Relaxed structures from a DFT study of an O vacancy in amorphous In-Ga-Zn oxide (In:Ga:Zn = 1:3:2)

They can include metastable forms and reference structures, such as a clean host or a free molecule. Learned potentials proposed many of the starting structures, and made any amorphous part.

A periodic cell (Ga36In12O95Zn24, charge +2), relaxed in HSE06:
167
Lattice="12.8171 0 0 0 12.8171 0 0 0 12.8171" pbc="T T T"
O 12.599 0.368 0.035
O 2.862 3.563 0.034
O 2.896 12.17 0.31
O 12.515 10.716 0.454
O 11.609 6.469 0.618
Zn 4.379 7.725 0.744
Ga 12.708 5.046 0.839
O 6.244 7.147 0.756
O 5.883 12.239 0.816
Ga 9.688 0.575 1.012
O 12.666 3.18 0.955
Ga 2.909 5.244 1.004
In 0.239 8.824 1.125
Ga 9.319 9.079 1.116
Ga 4.198 2.728 1.159
Zn 6.136 10.304 1.163
O 2.287 9.527 1.396
O 5.954 2.46 1.647
Zn 7.765 3.267 1.576
O 8.931 7.294 1.598
O 8.232 1.242 1.812
O 1.328 5.521 1.833
Ga 12.458 12.073 1.754
Ga 6.475 0.729 1.935
O 8.005 10.06 1.93
O 10.972 9.043 1.974
Zn 2.661 0.036 2.06
O 4.089 4.404 2.098
Ga 7.245 7.037 2.289
O 10.743 12.606 2.33
O 3.309 1.752 2.415
O 3.715 6.962 2.407
In 10.816 6.896 2.538
O 0.71 0.577 2.586
Ga 0.072 2.3 2.585
O 4.966 10.347 2.82
O 8.794 4.207 2.942
O 11.645 5.004 2.882
O 0.347 7.794 2.899
O 6.481 5.498 3.039
Ga 3.133 10.068 3.01
O 11.141 2.219 3.253
Ga 2.112 7.362 3.281
O 0.019 10.96 3.277
Ga 4.596 5.598 3.413
Ga 10.442 3.862 3.639
O 2.707 11.731 3.635
O 5.809 0.41 3.662
Zn 0.59 5.101 3.775
O 7.207 8.134 3.777
Ga 8.099 9.742 3.761
O 0.906 3.204 3.916
Ga 10.837 0.563 4.039
In 11.489 9.545 4.018
O 2.642 8.838 4.239
Ga 5.436 11.461 4.204
In 2.709 2.386 4.303
Ga 7.542 4.577 4.259
O 2.275 5.907 4.423
O 10.492 7.653 4.379
O 9.65 10.416 4.541
Ga 0.97 12.112 4.491
Ga 5.647 1.899 4.78
O 4.456 3.337 4.801
O 7.115 10.921 4.797
O 7.22 2.849 4.925
O 4.878 6.142 5.144
O 12.179 0.11 5.18
O 9.397 0.678 5.177
Zn 6.505 7.236 5.344
O 1.968 0.79 5.365
O 10.154 3.996 5.441
O 7.649 5.648 5.701
O 0.034 5.735 5.746
Zn 1.639 9.197 5.829
O 4.653 10.995 5.81
Zn 11.615 7.307 5.854
O 12.431 9.083 5.858
In 8.833 11.704 5.969
O 1.377 11.105 6.139
O 4.873 1.006 6.234
In 8.837 2.385 6.219
Ga 1.822 6.066 6.2
In 3.205 12.3 6.411
In 4.666 4.731 6.579
Zn 6.156 10.129 6.638
Zn 12.795 1.14 6.726
In 11.687 4.483 6.893
O 6.517 8.306 6.921
O 2.607 4.582 6.99
Zn 8.949 5.643 7.034
O 2.189 7.667 7.007
Zn 12.453 10.502 7.272
O 11.479 2.472 7.405
O 10.706 6.489 7.447
O 7.589 1.103 7.486
O 7.741 10.877 7.492
Ga 5.769 1.629 7.688
O 5.792 3.492 7.717
O 10.488 11.223 7.694
O 1.559 1.913 7.839
O 9.084 3.611 7.874
Ga 1.74 3.649 8.348
O 4.596 6.304 8.28
O 12.745 12.582 8.35
O 0.203 4.613 8.536
Ga 3.247 7.675 8.509
O 2.875 12.103 8.477
In 6.428 7.265 8.62
Ga 9.084 10.312 8.574
O 12.445 9.056 8.748
O 7.921 5.827 8.752
Ga 11.108 7.811 8.818
Ga 10.389 2.688 8.891
Zn 7.263 3.972 8.88
Ga 1.515 0.478 8.985
O 4.008 9.246 9.076
O 9.413 8.636 9.175
Ga 11.096 12.276 9.191
O 5.391 1.107 9.358
In 7.874 0.696 9.523
O 10.082 0.989 9.47
Ga 3.446 10.875 9.714
O 2.813 3.646 9.925
O 2.505 6.677 9.882
Zn 9.446 5.676 9.959
O 8.887 11.52 9.952
Zn 4.016 5.347 10.058
O 11.256 6.603 10.2
Zn 3.873 1.814 10.278
O 7.738 2.681 10.258
O 10.392 3.94 10.284
Zn 12.233 4.804 10.297
Zn 0.383 9.665 10.438
O 11.782 11.191 10.543
O 2.128 0.974 10.621
O 6.464 7.856 10.553
O 5.66 4.813 10.847
O 4.831 11.37 10.85
O 0.058 2.8 10.997
Zn 8.389 8.513 10.959
O 2.087 10.593 11.019
Zn 5.618 9.511 11.11
O 7.214 0.177 11.434
Ga 1.699 3.479 11.454
O 8.829 6.665 11.515
Ga 1.685 6.855 11.496
Zn 6.253 3.038 11.552
Zn 9.102 3.148 11.63
Ga 8.19 11.482 11.674
O 0.763 5.2 11.806
O 0.609 8.277 11.902
Ga 5.414 12.792 11.915
In 6.912 6.016 11.99
Zn 10.715 7.225 11.971
O 7.384 9.921 12.02
Zn 1.413 12.651 11.988
O 4.818 1.758 12.069
O 10.098 9.173 12.212
Ga 11.063 10.832 12.155
Ga 12.025 2.031 12.411
O 3.191 6.521 12.528
O 7.679 4.061 12.638
O 10.216 1.965 12.7
Ga 3.001 10.397 12.716
O 9.646 11.872 12.742
O 4.607 9.48 12.802

A periodic cell (Ga36In12O95Zn24, charge +2), relaxed in r2SCAN:
167
Lattice="12.8171 0 0 0 12.8171 0 0 0 12.8171" pbc="T T T"
O 12.762 0.488 0.054
Ga 3.154 10.158 0.115
O 12.444 10.803 0.4
O 2.804 11.938 0.413
Ga 2.817 5.024 0.603
O 4.8 9.403 0.587
O 11.798 6.782 0.748
O 6.254 7.031 0.742
Ga 0 5.195 0.751
Ga 9.737 0.614 0.914
Zn 4.36 7.529 0.94
O 5.998 12.234 0.94
O 12.57 3.326 0.997
In 0.158 8.863 0.958
Ga 4.292 2.618 1.125
Ga 9.396 9.162 1.194
O 4.401 4.463 1.404
O 2.181 9.358 1.547
Zn 6.184 10.342 1.525
Zn 7.84 3.403 1.649
O 8.907 7.395 1.593
O 8.312 1.392 1.677
O 1.493 5.591 1.734
Ga 12.519 12.17 1.695
Ga 6.66 0.718 2.03
O 8.102 10.171 2.016
Zn 2.695 0.075 2.091
O 11.108 9.015 2.059
O 6.041 2.516 2.244
Ga 7.209 7.105 2.288
O 10.794 12.704 2.259
O 3.491 1.742 2.53
O 0.772 0.635 2.612
Ga 0.237 2.404 2.578
In 10.634 6.824 2.589
O 4.233 6.854 2.745
O 9.085 4.454 2.832
Ga 4.907 5.158 3.027
O 11.86 5.183 2.953
O 6.729 5.443 3.024
Ga 3.069 10.087 3.109
O 4.92 10.421 3.089
O 0.022 10.989 3.223
O 11.346 2.286 3.375
Ga 10.677 3.949 3.618
Zn 0.928 5.278 3.627
O 2.649 11.768 3.693
O 6.125 0.381 3.763
O 1.206 3.357 3.776
O 7.232 8.212 3.77
Ga 8.129 9.826 3.866
Ga 10.841 0.586 4.003
In 11.382 9.74 4.088
Ga 5.807 2.256 4.191
Ga 7.919 4.764 4.309
O 4.576 3.899 4.382
Ga 3.546 7.312 4.372
O 10.485 7.759 4.378
O 2.715 8.905 4.445
Ga 5.492 11.563 4.413
In 2.896 2.443 4.491
Ga 0.914 12.174 4.471
O 9.611 10.602 4.634
O 2.336 5.994 4.688
O 7.369 3.06 4.799
O 9.353 0.717 5.029
O 7.098 10.86 4.968
O 12.11 0.046 5.195
O 1.851 0.899 5.393
O 10.087 4.16 5.35
O 4.926 6.701 5.413
Zn 6.692 7.539 5.497
O 4.695 1.634 5.676
O 7.741 5.894 5.704
O 12.752 5.768 5.751
Zn 11.544 7.35 5.89
O 12.365 9.135 5.853
Zn 1.532 9.205 5.965
In 8.944 2.432 6.109
O 1.303 11.131 6.139
O 4.719 11.359 6.058
In 8.556 11.916 6.1
Ga 1.641 5.963 6.404
In 3.019 12.367 6.426
In 4.639 4.973 6.481
Zn 12.659 1.083 6.792
O 2.596 4.419 6.919
In 11.588 4.515 6.91
O 2.124 7.635 7.044
O 7.56 1.084 7.077
O 6.716 8.561 7.139
Ga 5.801 1.841 7.154
Zn 8.867 5.637 7.171
O 11.282 2.457 7.277
Zn 5.7 10.21 7.265
Zn 12.235 10.577 7.254
O 5.854 3.666 7.468
O 10.627 6.52 7.463
O 10.148 11.166 7.594
O 8.976 3.66 7.812
O 7.37 11.211 7.835
O 1.311 1.714 8.03
Ga 1.703 3.484 8.307
O 4.624 6.368 8.258
O 12.482 12.425 8.273
O 0.215 4.592 8.447
Ga 3.315 7.776 8.453
O 2.988 12.256 8.489
O 4.046 9.493 8.553
Ga 8.771 10.252 8.561
In 6.479 7.288 8.69
O 12.204 9.101 8.679
O 5.532 1.131 8.808
Ga 10.226 2.678 8.833
Zn 7.082 3.995 8.93
O 7.901 5.801 8.893
Ga 10.93 7.814 8.85
Ga 1.303 0.107 9.114
In 7.596 0.561 9.243
O 9.8 0.957 9.233
O 9.185 8.587 9.194
Ga 10.759 12.184 9.158
Zn 3.973 0.731 9.724
O 2.789 3.714 9.792
O 2.568 6.797 9.824
Ga 3.338 10.737 9.838
Zn 3.961 5.308 9.955
O 8.955 11.448 9.981
Zn 9.461 5.594 10.063
O 7.65 2.588 10.154
O 11.223 6.599 10.221
O 10.402 3.873 10.253
Zn 12.387 4.773 10.305
Zn 0.208 9.815 10.277
O 1.527 11.27 10.303
O 11.611 11.263 10.524
O 2.217 1.02 10.639
O 5.658 4.719 10.694
O 6.364 7.681 10.686
O 4.512 11.933 10.783
O 0.13 2.869 10.975
Zn 8.307 8.457 11.055
Ga 1.976 2.805 11.18
O 3.437 9.463 11.239
O 7.097 0.135 11.288
Ga 1.732 7.033 11.421
Zn 6.201 2.974 11.457
Zn 9.03 2.994 11.53
Zn 5.422 9.133 11.524
O 8.849 6.627 11.608
Ga 8.091 11.471 11.617
O 0.707 5.467 11.811
O 0.655 8.503 11.752
O 7.263 9.9 11.911
Zn 1.431 12.462 11.945
In 6.883 5.894 11.963
Zn 10.735 7.213 12.006
Ga 10.956 10.872 12.127
Ga 5.42 12.799 12.098
O 10.093 9.173 12.278
O 5.03 1.782 12.427
Ga 12.113 2.137 12.414
O 3.216 6.568 12.5
O 10.288 1.928 12.551
O 7.643 3.945 12.624
O 2.691 3.261 12.804
O 9.518 11.855 12.764

A periodic cell (Ga36In12O95Zn24, charge +2), relaxed in HSE06:
167
Lattice="12.8171 0 0 0 12.8171 0 0 0 12.8171" pbc="T T T"
O 12.756 0.481 0.048
Ga 3.159 10.148 0.122
O 12.416 10.807 0.415
O 2.791 11.917 0.411
Ga 2.82 5.021 0.612
O 4.802 9.388 0.584
Ga 0.004 5.185 0.739
O 11.791 6.757 0.746
O 6.272 7.016 0.753
Ga 9.725 0.62 0.909
Zn 4.38 7.512 0.949
O 5.994 12.243 0.929
O 12.572 3.323 1.003
In 0.159 8.879 0.951
Ga 4.288 2.618 1.121
Ga 9.409 9.132 1.205
O 4.392 4.451 1.419
O 2.172 9.354 1.548
Zn 6.178 10.352 1.514
Zn 7.839 3.398 1.65
O 8.928 7.373 1.619
O 8.293 1.386 1.661
O 1.486 5.57 1.729
Ga 12.498 12.177 1.702
Ga 6.643 0.727 2.023
O 8.107 10.139 2.002
Zn 2.678 0.055 2.087
O 11.131 8.995 2.056
O 6.041 2.522 2.256
Ga 7.225 7.083 2.296
O 10.78 12.726 2.262
O 3.496 1.716 2.506
O 0.763 0.634 2.6
Ga 0.237 2.402 2.582
In 10.664 6.815 2.586
O 4.226 6.826 2.748
O 9.083 4.427 2.847
Ga 4.912 5.139 3.039
O 11.857 5.173 2.972
O 6.73 5.43 3.034
Ga 3.069 10.068 3.109
O 4.907 10.435 3.072
O 12.794 11.008 3.24
O 11.353 2.292 3.381
Ga 10.675 3.944 3.631
Zn 0.938 5.245 3.618
O 6.104 0.387 3.746
O 2.616 11.737 3.673
O 1.234 3.329 3.77
O 7.219 8.205 3.763
Ga 8.118 9.813 3.851
Ga 10.851 0.599 4.01
In 11.376 9.724 4.088
Ga 5.822 2.255 4.203
Ga 7.921 4.743 4.311
O 4.565 3.874 4.38
Ga 3.543 7.285 4.371
O 10.509 7.749 4.36
Ga 5.486 11.569 4.395
In 2.919 2.396 4.458
O 2.744 8.892 4.452
Ga 0.91 12.171 4.476
O 9.603 10.559 4.638
O 2.303 6.009 4.693
O 7.379 3.049 4.822
O 7.105 10.892 4.91
O 9.376 0.71 5.058
O 12.132 0.089 5.197
O 1.908 0.866 5.378
O 10.101 4.133 5.365
O 4.919 6.634 5.391
Zn 6.678 7.496 5.481
O 4.733 1.635 5.685
O 7.783 5.897 5.678
O 12.744 5.76 5.776
O 12.363 9.131 5.841
Zn 11.543 7.345 5.889
Zn 1.526 9.19 5.948
O 4.714 11.342 6.034
In 8.953 2.427 6.128
O 1.293 11.121 6.14
In 8.569 11.893 6.073
Ga 1.63 5.97 6.409
In 3.013 12.319 6.43
In 4.612 4.949 6.497
Zn 12.637 1.093 6.821
O 2.586 4.442 6.939
In 11.583 4.521 6.92
O 7.585 1.094 7.117
O 2.115 7.633 7.052
O 6.651 8.5 7.127
Ga 5.824 1.843 7.163
Zn 8.868 5.647 7.168
Zn 5.709 10.184 7.229
O 11.278 2.478 7.301
Zn 12.233 10.568 7.258
O 5.851 3.671 7.47
O 10.628 6.527 7.472
O 10.182 11.19 7.601
O 7.41 11.135 7.73
O 8.984 3.669 7.817
O 1.315 1.725 8.02
Ga 1.694 3.492 8.309
O 4.599 6.367 8.261
O 12.492 12.445 8.298
O 0.201 4.584 8.454
Ga 3.297 7.782 8.461
Ga 8.801 10.276 8.545
O 2.987 12.265 8.484
O 4.016 9.498 8.56
In 6.446 7.269 8.695
O 12.226 9.094 8.673
O 5.558 1.148 8.822
Ga 10.23 2.703 8.85
Zn 7.092 4.007 8.922
O 7.895 5.818 8.881
Ga 10.94 7.827 8.851
Ga 1.313 0.127 9.112
O 9.213 8.624 9.193
Ga 10.769 12.21 9.158
In 7.627 0.63 9.276
O 9.83 0.988 9.274
Zn 3.985 0.724 9.707
O 2.776 3.721 9.791
O 2.569 6.815 9.844
Ga 3.329 10.746 9.845
O 8.898 11.515 9.933
Zn 3.951 5.311 9.958
Zn 9.459 5.624 10.052
O 7.667 2.625 10.17
O 11.216 6.62 10.223
O 10.4 3.901 10.261
Zn 12.384 4.779 10.307
Zn 0.205 9.825 10.277
O 1.521 11.283 10.296
O 11.56 11.228 10.514
O 2.217 1.031 10.629
O 5.658 4.746 10.711
O 6.363 7.689 10.677
O 4.505 11.947 10.787
O 0.13 2.872 10.994
Zn 8.302 8.47 11.033
Ga 1.973 2.811 11.178
O 3.439 9.482 11.244
O 7.095 0.16 11.293
Ga 1.73 7.034 11.437
Zn 6.213 3.006 11.472
Zn 5.423 9.15 11.512
Zn 9.048 3.03 11.552
O 8.836 6.642 11.602
Ga 8.086 11.492 11.594
O 0.702 5.474 11.809
O 0.658 8.506 11.767
O 7.26 9.924 11.868
Zn 1.443 12.475 11.942
In 6.888 5.911 11.962
Zn 10.724 7.212 12.013
Ga 5.423 -0.001 12.092
Ga 10.942 10.872 12.136
O 10.086 9.176 12.294
O 5.043 1.797 12.432
Ga 12.115 2.132 12.425
O 3.205 6.567 12.518
O 10.292 1.939 12.567
O 7.651 3.972 12.632
O 9.511 11.874 12.74
O 2.698 3.268 12.793

A periodic cell (Ga36In12O95Zn24), relaxed in r2SCAN:
167
Lattice="12.8171 0 0 0 12.8171 0 0 0 12.8171" pbc="T T T"
Ga 3.255 10.2 0.136
O 2.915 12.006 0.393
O 4.913 9.416 0.514
O 12.478 10.713 0.465
Ga 2.841 5.063 0.744
Ga 12.717 5.226 0.817
O 11.734 6.823 0.795
O 6.364 7.055 0.771
Ga 9.748 0.585 0.923
O 12.632 3.289 0.923
Zn 4.473 7.538 0.877
O 5.998 12.212 0.973
In 0.233 8.772 1.144
Ga 4.328 2.717 1.239
Ga 9.388 9.009 1.25
Zn 7.751 3.334 1.628
O 2.332 9.481 1.581
Zn 6.223 10.315 1.554
O 8.304 1.327 1.686
Ga 12.557 12.159 1.669
O 4.258 4.509 1.776
O 1.427 5.505 1.786
O 9.039 7.264 1.808
O 8.105 10.091 2.008
Zn 2.719 0.088 2.086
Ga 6.639 0.7 2.064
O 10.999 9.136 2.172
O 6.029 2.489 2.279
Ga 7.294 6.994 2.348
O 10.809 12.626 2.253
Ga 0.147 2.401 2.527
O 0.782 0.666 2.557
O 3.457 1.762 2.563
O 3.874 7.009 2.598
O 11.726 5.039 2.764
O 8.845 4.269 2.918
In 10.915 7.02 2.965
O 0.467 7.819 2.983
O 6.514 5.469 3.086
O 4.975 10.445 3.092
O 11.211 2.248 3.217
Ga 3.148 10.152 3.181
O 0.144 11.065 3.22
Ga 2.254 7.439 3.363
Ga 10.515 3.91 3.533
Ga 4.605 5.476 3.452
Zn 0.674 5.168 3.685
O 6.041 0.4 3.781
O 7.222 8.166 3.802
O 2.737 11.859 3.753
O 0.981 3.269 3.881
Ga 8.143 9.756 3.86
Ga 10.852 0.587 3.974
In 11.557 9.843 4.072
Ga 5.678 2.209 4.261
Ga 7.667 4.69 4.316
O 2.322 5.917 4.448
O 2.678 8.911 4.409
Ga 5.522 11.557 4.434
In 2.762 2.469 4.463
O 4.459 3.711 4.512
Ga 0.973 12.21 4.506
O 9.663 10.331 4.745
O 7.197 10.966 4.832
O 9.365 0.67 5.018
O 7.232 2.996 4.954
O 12.12 0.056 5.175
O 4.915 6.263 5.171
O 10.174 4.058 5.335
Zn 6.475 7.366 5.402
O 1.819 0.924 5.453
Zn 11.449 7.324 5.566
O 12.81 5.776 5.664
O 7.792 5.867 5.674
O 4.687 1.418 5.859
O 12.334 9.107 5.855
Zn 1.552 9.218 5.925
O 4.722 11.24 6.043
In 8.963 2.408 6.104
In 8.645 11.834 6.093
Ga 1.762 6.024 6.202
O 1.339 11.157 6.165
In 3.137 12.447 6.415
In 4.633 4.829 6.565
Zn 12.735 1.09 6.787
In 11.658 4.524 6.83
O 2.542 4.438 6.872
O 2.111 7.632 7.014
O 6.512 8.369 7.038
Zn 8.943 5.664 7.115
O 7.678 1.03 7.179
Ga 5.883 1.734 7.221
Zn 5.683 10.085 7.239
O 11.366 2.454 7.274
O 10.687 6.594 7.326
Zn 12.323 10.572 7.289
O 5.871 3.562 7.568
O 10.245 11.21 7.636
O 7.443 10.96 7.661
O 9.06 3.652 7.814
O 1.374 1.753 8.05
Ga 1.684 3.545 8.314
O 4.573 6.319 8.255
O 12.551 12.457 8.32
Ga 3.277 7.756 8.438
O 0.153 4.576 8.471
O 3.052 12.282 8.493
O 4.03 9.47 8.565
Ga 8.858 10.27 8.566
In 6.444 7.211 8.676
O 12.326 9.11 8.693
Ga 10.362 2.715 8.835
O 7.953 5.803 8.843
Ga 11.032 7.829 8.768
O 5.651 1.063 8.9
Zn 7.219 3.969 8.875
Ga 1.377 0.157 9.126
O 9.293 8.615 9.18
Ga 10.843 12.216 9.201
In 7.726 0.653 9.365
O 9.95 1.023 9.362
Zn 4.051 0.72 9.759
O 2.776 3.78 9.792
Ga 3.36 10.747 9.844
O 2.552 6.832 9.859
O 8.881 11.575 9.908
Zn 3.946 5.359 10.046
Zn 9.501 5.632 10.035
O 7.695 2.647 10.204
O 11.237 6.635 10.174
O 10.44 3.904 10.279
Zn 12.398 4.784 10.337
O 1.553 11.307 10.309
Zn 0.253 9.803 10.36
O 11.551 11.155 10.551
O 2.308 1.061 10.658
O 6.389 7.67 10.658
O 5.642 4.76 10.764
O 4.572 11.923 10.815
O 0.185 2.836 10.954
Zn 8.37 8.453 11.015
Ga 2.034 2.852 11.21
O 3.459 9.493 11.247
O 7.143 0.196 11.395
Zn 5.464 9.18 11.443
Zn 6.2 3.006 11.477
Ga 1.711 7.022 11.473
Zn 9.086 3.035 11.571
O 8.875 6.625 11.596
Ga 8.117 11.495 11.614
O 0.638 5.487 11.847
O 0.685 8.512 11.845
O 7.302 9.911 11.766
Zn 1.52 12.49 11.948
In 6.923 5.911 11.977
Zn 10.789 7.194 12.015
Ga 5.431 0.018 12.151
Ga 10.986 10.778 12.21
O 10.06 9.121 12.321
Ga 12.142 2.099 12.378
O 5.07 1.825 12.512
O 3.222 6.536 12.51
O 10.313 1.917 12.576
O 7.661 3.952 12.633
O 9.558 11.848 12.734
O 12.766 0.423 12.81
O 2.811 3.343 12.795

A periodic cell (Ga36In12O95Zn24), relaxed in HSE06:
167
Lattice="12.8171 0 0 0 12.8171 0 0 0 12.8171" pbc="T T T"
Ga 3.263 10.198 0.135
O 2.889 11.988 0.379
O 4.917 9.409 0.513
O 12.465 10.713 0.483
Ga 2.84 5.056 0.751
Ga 12.717 5.222 0.817
O 11.726 6.805 0.799
O 6.364 7.044 0.782
Ga 9.736 0.584 0.922
O 12.607 3.29 0.922
Zn 4.473 7.534 0.896
O 5.994 12.225 0.962
In 0.244 8.779 1.142
Ga 4.335 2.714 1.226
Ga 9.395 8.999 1.258
Zn 6.217 10.331 1.549
Zn 7.749 3.33 1.631
O 2.344 9.477 1.576
O 8.289 1.32 1.675
Ga 12.538 12.164 1.676
O 4.255 4.496 1.778
O 1.422 5.47 1.79
O 9.041 7.264 1.829
O 8.104 10.071 2.003
Zn 2.691 0.073 2.067
Ga 6.623 0.71 2.059
O 11.008 9.129 2.167
O 6.024 2.49 2.287
O 10.797 12.646 2.259
Ga 7.296 6.994 2.356
O 0.766 0.676 2.533
O 3.448 1.744 2.513
Ga 0.13 2.405 2.519
O 3.872 6.981 2.61
O 11.723 5.036 2.782
O 8.847 4.253 2.928
In 10.93 7.017 2.957
O 0.489 7.815 2.954
O 6.523 5.463 3.085
O 4.975 10.451 3.092
O 11.207 2.254 3.228
Ga 3.154 10.144 3.174
O 0.103 11.09 3.244
Ga 4.62 5.452 3.447
Ga 2.26 7.432 3.372
Ga 10.514 3.913 3.546
Zn 0.679 5.156 3.691
O 2.713 11.84 3.721
O 6.019 0.403 3.767
O 7.207 8.169 3.802
O 0.988 3.257 3.863
Ga 8.137 9.75 3.851
Ga 10.866 0.598 3.983
In 11.551 9.823 4.063
Ga 5.688 2.199 4.288
Ga 7.671 4.682 4.313
In 2.76 2.437 4.389
O 2.682 8.909 4.403
Ga 5.53 11.56 4.428
O 4.44 3.672 4.511
O 2.302 5.93 4.471
Ga 0.981 12.204 4.522
O 9.663 10.303 4.74
O 7.219 10.999 4.79
O 7.24 2.995 4.963
O 9.395 0.664 5.054
O 12.149 0.102 5.178
O 4.934 6.206 5.17
O 10.181 4.037 5.348
O 1.882 0.909 5.424
Zn 6.477 7.343 5.402
O 7.831 5.88 5.641
Zn 11.455 7.32 5.572
O 12.803 5.762 5.686
O 12.339 9.115 5.841
O 4.738 1.394 5.878
Zn 1.561 9.225 5.922
O 4.725 11.23 6.028
In 8.964 2.406 6.113
In 8.671 11.808 6.071
Ga 1.745 6.033 6.219
O 1.355 11.165 6.169
In 3.158 12.445 6.415
In 4.602 4.809 6.571
Zn 12.709 1.096 6.813
In 11.649 4.525 6.842
O 2.534 4.466 6.902
O 2.105 7.638 7.026
O 6.472 8.333 7.049
Zn 8.938 5.679 7.11
O 7.695 1.05 7.212
Ga 5.903 1.739 7.242
Zn 5.687 10.068 7.224
O 11.362 2.472 7.299
O 10.687 6.593 7.336
Zn 12.317 10.562 7.293
O 5.866 3.572 7.562
O 7.478 10.915 7.599
O 10.263 11.218 7.639
O 9.065 3.658 7.81
O 1.371 1.757 8.034
Ga 1.672 3.545 8.315
O 4.555 6.316 8.26
O 12.553 12.465 8.337
Ga 3.267 7.759 8.448
O 0.142 4.569 8.475
O 3.059 12.295 8.483
O 4.016 9.473 8.571
Ga 8.875 10.279 8.553
In 6.417 7.188 8.685
O 12.328 9.104 8.693
Ga 10.353 2.723 8.848
Zn 7.239 3.967 8.849
O 7.946 5.811 8.832
Ga 11.032 7.831 8.773
O 5.669 1.092 8.925
Ga 1.386 0.164 9.113
O 9.307 8.633 9.176
Ga 10.848 12.223 9.207
In 7.742 0.69 9.38
O 9.962 1.031 9.379
Zn 4.053 0.718 9.75
O 2.762 3.777 9.791
Ga 3.363 10.754 9.846
O 2.555 6.847 9.879
O 8.865 11.594 9.88
Zn 3.933 5.354 10.045
Zn 9.494 5.646 10.032
O 7.708 2.671 10.207
O 11.226 6.645 10.179
O 10.431 3.915 10.281
Zn 12.393 4.786 10.34
O 1.558 11.308 10.29
Zn 0.252 9.807 10.359
O 2.294 1.065 10.644
O 6.393 7.675 10.649
O 11.533 11.144 10.556
O 5.631 4.789 10.792
O 4.572 11.939 10.816
O 0.181 2.838 10.97
Zn 8.368 8.455 10.999
Ga 2.026 2.852 11.209
O 3.473 9.511 11.247
O 7.158 0.201 11.39
Zn 5.472 9.187 11.442
Zn 6.209 3.037 11.475
Ga 1.707 7.02 11.488
Zn 9.091 3.055 11.587
O 8.861 6.628 11.594
Ga 8.129 11.5 11.594
O 7.308 9.925 11.735
O 0.627 5.496 11.85
O 0.689 8.515 11.857
Zn 1.51 12.491 11.934
In 6.92 5.923 11.986
Zn 10.775 7.192 12.026
Ga 5.451 0.033 12.138
Ga 10.984 10.775 12.219
O 10.057 9.123 12.332
Ga 12.133 2.092 12.382
O 5.086 1.835 12.503
O 3.204 6.54 12.536
O 10.308 1.914 12.582
O 7.665 3.971 12.64
O 9.559 11.851 12.726
O 12.749 0.415 12.801
O 2.817 3.349 12.78
